Relaxed structures from a DFT study of these cases:
- bis(ethylcyclopentadienyl)ruthenium adsorbed on a full inhibitor layer of ethanol (bound by EtOH + OH* → C2H5O* + H2O; 4.5 per nm²) on hydroxylated monoclinic ZrO2(-111), with 4.5 bridging OH per nm²
- bis(ethylcyclopentadienyl)ruthenium adsorbed on a full inhibitor layer of ethanol (bound by EtOH + OH* → C2H5O* + H2O; 4.5 per nm²), less one molecule per cell, on hydroxylated monoclinic ZrO2(-111), with 4.5 bridging OH per nm²
- the reaction O-H* + Ru(EtCp)2 → O-Ru(EtCp)* + EtCpH (Ru(EtCp)2 = bis(ethylcyclopentadienyl)ruthenium) at a full inhibitor layer of ethanol (bound by EtOH + OH* → C2H5O* + H2O; 4.5 per nm²), less one molecule per cell, on hydroxylated monoclinic ZrO2(-111), with 4.5 bridging OH per nm²
- the reaction [C2H5O]* + Ru(EtCp)2 → EtCp* + [C2H5O]Ru(EtCp) (Ru(EtCp)2 = bis(ethylcyclopentadienyl)ruthenium) at a full inhibitor layer of ethanol (bound by EtOH + OH* → C2H5O* + H2O; 4.5 per nm²), less one molecule per cell, on hydroxylated monoclinic ZrO2(-111), with 4.5 bridging OH per nm²

They can include metastable forms and reference structures, such as a clean host or a free molecule. Learned potentials proposed many of the starting structures, and made any amorphous part.

A slab (C15H36O77Zr36), relaxed in r2SCAN+rVV10 with the first 45 atoms held:
164
Lattice="11.9703 0 0 -4.9808 11.1149 0 0 0 30" pbc="T T F"
H 0.136 2.003 6.001
H 6.455 5.707 6.001
H 0.808 9.414 6
H 7.439 2.711 6.131
H 1.79 6.416 6.131
H -3.862 10.115 6.135
O -0.314 2.757 6.399
O 6.005 6.461 6.4
O 0.357 10.167 6.4
O 7.946 3.331 6.665
O 2.297 7.037 6.664
O -3.355 10.739 6.665
O 10.665 0.424 7.316
O 5.014 4.129 7.315
O -0.636 7.834 7.316
O 4.149 0.677 7.63
O 8.146 0.699 7.563
Zr 9.684 2.355 7.648
O -1.501 4.382 7.631
O 2.496 4.404 7.561
Zr 4.033 6.059 7.648
O -3.155 8.109 7.562
O 4.819 8.087 7.63
Zr -1.617 9.764 7.648
Zr 3.741 2.632 8.046
Zr -1.91 6.337 8.046
Zr 4.411 10.042 8.046
Zr 6.226 0.108 8.101
Zr 0.575 3.813 8.1
Zr 6.894 7.518 8.101
O 1.751 2.014 8.175
O 8.07 5.719 8.178
O 2.42 9.424 8.178
Zr 0.501 0.4 8.405
Zr 6.821 4.106 8.405
Zr 1.17 7.811 8.405
O 5.89 2.14 8.743
O 0.24 5.845 8.743
O 6.559 9.55 8.743
O -0.659 2.231 9.026
O 5.661 5.936 9.027
O 0.01 9.641 9.027
O 8.57 3.07 9.241
O 2.919 6.775 9.241
O -2.731 10.48 9.241
O 3.8 3.025 9.98
O -1.86 6.711 9.984
O 4.465 10.419 9.994
O 6.682 0.174 10.315
O 1.027 3.894 10.3
O 7.347 7.605 10.321
O 0.241 0.31 10.538
O 6.56 4.025 10.542
O 0.918 7.73 10.546
Zr -0.094 5.732 10.838
Zr 5.559 2.029 10.851
Zr 6.223 9.445 10.856
O 4.252 0.462 11.03
O -1.407 4.167 11.046
O 4.916 7.877 11.046
Zr -0.272 2.326 11.13
Zr 6.045 6.042 11.171
Zr 0.394 9.743 11.177
Zr 8.608 3.539 11.27
Zr 2.969 7.262 11.278
Zr -2.676 10.964 11.254
O 9.748 1.726 11.426
O 4.102 5.444 11.442
O -1.565 9.14 11.403
Zr 8.42 0.16 11.595
Zr 2.779 3.866 11.566
Zr -2.877 7.573 11.583
O 1.793 1.874 11.86
O 8.1 5.564 11.891
O 2.46 9.276 11.912
O 7.293 1.982 12.066
O 1.657 5.699 12.079
O -3.998 9.409 12.117
O 4.526 2.908 12.434
O -1.103 6.63 12.413
O 5.227 10.33 12.456
O -0.182 2.81 13.143
O 6.123 6.573 13.212
O 0.44 10.185 13.208
O -2.314 11.077 13.394
O 8.951 3.619 13.458
O 3.308 7.365 13.488
O 8.114 0.061 13.706
O 2.458 3.757 13.672
O -3.198 7.442 13.679
Zr 1.558 1.768 14.021
Zr 7.852 5.468 14.039
Zr 2.185 9.183 14.067
O 6.541 3.899 14.229
O 0.269 0.2 14.301
Zr 2.112 5.755 14.318
Zr -3.529 9.492 14.326
Zr 7.694 2.06 14.387
Zr 4.558 3.304 14.385
Zr -1.072 6.949 14.358
O 0.938 7.552 14.371
Zr 5.251 10.723 14.401
Zr -1.252 3.554 14.643
O 0.118 5.15 14.576
O 5.72 1.476 14.684
O 4.156 5.331 14.797
Zr 5.073 7.285 14.796
O -1.473 8.915 14.768
O 6.502 8.956 14.82
Zr -0.684 10.969 14.778
O 9.816 1.599 14.936
O 3.291 1.783 15.148
O -2.329 5.404 15.139
O 4.003 9.176 15.117
O 0.42 2.623 15.703
O 6.839 6.346 15.736
O 1.07 10.038 15.745
O -2.62 10.543 16.028
O 7.773 2.572 16.337
H 1.935 0.184 16.446
H -2.883 7.718 16.624
H 0.968 5.439 16.726
H 2.027 7.89 16.685
H 6.384 4.006 16.842
H 7.097 0.309 16.877
H -0.111 0.992 16.854
C 2.014 5.674 16.87
C 2.576 6.978 16.87
C 0.236 2.031 16.974
C 7.452 6.349 17.027
C 1.495 10.529 17.012
H 5.875 2.337 17.094
H 8.116 5.482 17.096
C 6.739 3.019 17.171
H 7.636 8.507 17.248
H 10.199 2.775 17.306
C 8.247 7.605 17.313
H 5.618 8.232 17.258
H 4.65 0.521 17.439
C 2.98 4.798 17.428
C 3.882 6.906 17.421
H 1.201 2.007 17.498
H 2.111 9.77 17.505
H 2.862 3.73 17.559
H 4.122 9.001 17.669
C -0.782 2.816 17.781
C 4.103 5.547 17.771
H 6.671 6.221 17.78
H -0.461 3.854 17.895
C 4.702 8.096 17.854
C 0.29 10.843 17.879
H -0.334 9.957 18.01
H 4.995 5.148 18.231
H -3.305 7.555 18.322
C 7.195 3.081 18.617
H 8.027 3.78 18.73
H -0.903 2.391 18.78
H 5.582 0.091 18.861
H 7.536 2.097 18.947
H 6.381 3.401 19.272
C 5.109 8.034 19.326
H 5.72 7.156 19.539
H 5.683 8.92 19.61
H 4.223 7.975 19.96

A molecule (C9H14ORu), relaxed in r2SCAN+rVV10:
25
C9H14ORu
C 1.999 -1.338 -1.861
C 0.876 -1.456 -2.87
O -0.324 -0.926 -2.361
H 1.744 -1.879 -0.948
H 2.161 -0.29 -1.603
H 2.927 -1.749 -2.264
H 1.128 -0.921 -3.794
H 0.703 -2.507 -3.135
Ru -1.155 0.091 -1.056
C -1.975 0.158 0.909
C -0.57 0.472 0.913
C 0.491 -0.231 1.689
C 0.616 0.327 3.11
C -0.406 1.655 0.106
C -1.695 2.043 -0.388
C -2.658 1.125 0.12
H -2.425 -0.694 1.396
H 0.259 -1.299 1.727
H 1.445 -0.134 1.164
H -0.324 0.22 3.653
H 0.869 1.388 3.088
H 1.394 -0.197 3.667
H 0.53 2.157 -0.092
H -1.899 2.868 -1.053
H -3.711 1.12 -0.116
